Relaxed structures: HfTi2AlN

Films of HfTi2AlN with (110) faces were cut to different thicknesses. Each has the bulk's composition, and bare surfaces. Indices refer to the conventional cell of the ordered crystal (Cmcm). The in-plane lattice was held at the bulk's, and all atoms relaxed.

The (110) surface of HfTi2AlN (Cmcm), 6.0 Å film, relaxed in r2SCAN:
20
Lattice="8.757 0 0 0 5.6136 0 0 0 18.2112" pbc="T T F"
Al 2.189 3.533 6.767
Ti 4.76 4.714 6.786
Ti 8.375 4.714 6.786
Hf 2.189 0.613 7.631
N 4.418 0.799 7.616
N 8.717 0.799 7.616
Hf 6.568 1.295 7.575
Al 6.568 3.908 8.513
Ti 0.283 2.615 8.605
Ti 4.095 2.615 8.605
Ti 4.662 5.605 9.606
Ti 8.474 5.605 9.606
Al 2.189 4.312 9.698
Hf 2.189 1.311 10.636
N 0.04 1.807 10.596
N 4.339 1.807 10.596
Hf 6.568 1.993 10.58
Ti 0.382 3.506 11.425
Ti 3.997 3.506 11.425
Al 6.568 4.686 11.444

The (110) surface of HfTi2AlN (Cmcm), 6.0 Å film, relaxed in PBEsol:
20
Lattice="8.7278 0 0 0 5.5769 0 0 0 18.2112" pbc="T T F"
Al 2.182 3.5 6.78
Ti 4.723 4.68 6.806
Ti 8.368 4.68 6.806
Hf 2.182 0.612 7.639
N 4.4 0.801 7.626
N 8.692 0.801 7.626
Hf 6.546 1.268 7.592
Al 6.546 3.89 8.519
Ti 0.281 2.588 8.602
Ti 4.083 2.588 8.602
Ti 4.645 0.001 9.609
Ti 8.447 0.001 9.609
Al 2.182 4.276 9.692
Hf 2.182 1.321 10.619
N 0.036 1.788 10.585
N 4.328 1.788 10.585
Hf 6.546 1.977 10.572
Ti 0.36 3.486 11.405
Ti 4.004 3.486 11.405
Al 6.546 4.665 11.431

The (110) surface of HfTi2AlN (Cmcm), 8.9 Å film, relaxed in r2SCAN:
30
Lattice="8.757 0 0 0 5.6136 0 0 0 21.1912" pbc="T T F"
Ti 4.729 4.711 6.768
Ti 8.407 4.711 6.768
Al 2.189 3.544 6.862
Hf 6.568 1.299 7.476
Hf 2.189 0.631 7.618
N 4.422 0.794 7.618
N 8.713 0.794 7.618
Al 6.568 3.908 8.414
Ti 0.244 2.593 8.658
Ti 4.134 2.593 8.658
Ti 4.698 5.597 9.547
Ti 8.437 5.597 9.547
Al 2.189 4.295 9.728
Hf 6.568 2.105 10.547
Hf 2.189 1.369 10.644
N 0 1.737 10.596
N 4.378 1.737 10.596
Al 6.568 4.794 11.463
Ti 0.32 3.492 11.644
Ti 4.059 3.492 11.644
Ti 4.623 0.881 12.533
Ti 8.513 0.881 12.533
Al 2.189 5.18 12.777
N 0.044 2.681 13.573
N 4.335 2.681 13.573
Hf 6.568 2.844 13.574
Hf 2.189 2.176 13.715
Al 6.568 5.545 14.33
Ti 0.35 4.377 14.423
Ti 4.028 4.377 14.423

The (110) surface of HfTi2AlN (Cmcm), 8.9 Å film, relaxed in PBEsol:
30
Lattice="8.7278 0 0 0 5.5769 0 0 0 21.1912" pbc="T T F"
Ti 4.691 4.678 6.798
Ti 8.4 4.678 6.798
Al 2.182 3.495 6.88
Hf 6.546 1.267 7.514
N 4.396 0.803 7.625
N 8.696 0.803 7.625
Hf 2.182 0.613 7.654
Al 6.546 3.9 8.429
Ti 0.241 2.57 8.669
Ti 4.123 2.57 8.669
Ti 4.672 5.567 9.553
Ti 8.42 5.567 9.553
Al 2.182 4.264 9.752
Hf 6.546 2.083 10.54
N 0 1.726 10.596
N 4.364 1.726 10.596
Hf 2.182 1.369 10.652
Al 6.546 4.765 11.439
Ti 0.308 3.462 11.639
Ti 4.056 3.462 11.639
Ti 4.605 0.882 12.522
Ti 8.487 0.882 12.522
Al 2.182 5.129 12.762
Hf 6.546 2.839 13.537
N 0.032 2.649 13.567
N 4.332 2.649 13.567
Hf 2.182 2.185 13.678
Al 6.546 5.533 14.312
Ti 0.327 4.351 14.393
Ti 4.037 4.351 14.393

The (110) surface of HfTi2AlN (Cmcm), 11.9 Å film, relaxed in r2SCAN:
40
Lattice="8.757 0 0 0 5.6136 0 0 0 24.1713" pbc="T T F"
Ti 4.727 4.716 6.734
Ti 8.409 4.716 6.734
Al 2.189 3.519 6.848
Hf 6.568 1.293 7.473
Hf 2.189 0.595 7.643
N 4.416 0.789 7.6
N 8.719 0.789 7.6
Al 6.568 3.916 8.39
Ti 0.244 2.594 8.648
Ti 4.134 2.594 8.648
Ti 4.68 5.59 9.527
Ti 8.455 5.59 9.527
Al 2.189 4.268 9.769
Hf 6.568 2.098 10.486
Hf 2.189 1.337 10.639
N 0.001 1.729 10.591
N 4.377 1.729 10.591
Al 6.568 4.801 11.369
Ti 0.292 3.473 11.686
Ti 4.086 3.473 11.686
Ti 4.67 0.87 12.485
Ti 8.465 0.87 12.485
Al 2.189 5.156 12.803
Hf 6.568 3.006 13.532
N 4.38 2.615 13.581
N 8.756 2.615 13.581
Hf 2.189 2.246 13.685
Al 6.568 0.076 14.402
Ti 0.302 4.367 14.644
Ti 4.077 4.367 14.644
Ti 4.623 1.749 15.523
Ti 8.513 1.749 15.523
Al 2.189 0.428 15.781
Hf 6.568 3.748 16.528
N 0.038 3.555 16.572
N 4.341 3.555 16.572
Hf 2.189 3.051 16.698
Al 6.568 0.824 17.323
Ti 0.348 5.242 17.437
Ti 4.03 5.242 17.437

The (110) surface of HfTi2AlN (Cmcm), 11.9 Å film, relaxed in PBEsol:
40
Lattice="8.7278 0 0 0 5.5769 0 0 0 24.1713" pbc="T T F"
Ti 4.687 4.68 6.779
Ti 8.405 4.68 6.779
Al 2.182 3.48 6.888
Hf 6.546 1.269 7.517
N 4.397 0.794 7.628
N 8.694 0.794 7.628
Hf 2.182 0.592 7.679
Al 6.546 3.906 8.417
Ti 0.239 2.568 8.675
Ti 4.125 2.568 8.675
Ti 4.66 5.558 9.548
Ti 8.431 5.558 9.548
Al 2.182 4.238 9.795
Hf 6.546 2.079 10.495
Hf 2.182 1.339 10.65
N 0.002 1.721 10.6
N 4.362 1.721 10.6
Al 6.546 4.773 11.372
Ti 0.284 3.446 11.695
Ti 4.079 3.446 11.695
Ti 4.648 0.869 12.476
Ti 8.443 0.869 12.476
Al 2.182 5.119 12.799
Hf 6.546 2.976 13.522
N 4.366 2.594 13.571
N 8.726 2.594 13.571
Hf 2.182 2.236 13.676
Al 6.546 0.077 14.376
Ti 0.297 4.334 14.623
Ti 4.067 4.334 14.623
Ti 4.603 1.747 15.496
Ti 8.489 1.747 15.496
Al 2.182 0.409 15.754
N 0.034 3.521 16.543
N 4.33 3.521 16.543
Hf 6.546 3.723 16.492
Hf 2.182 3.046 16.654
Al 6.546 0.835 17.283
Ti 0.323 5.212 17.392
Ti 4.041 5.212 17.392
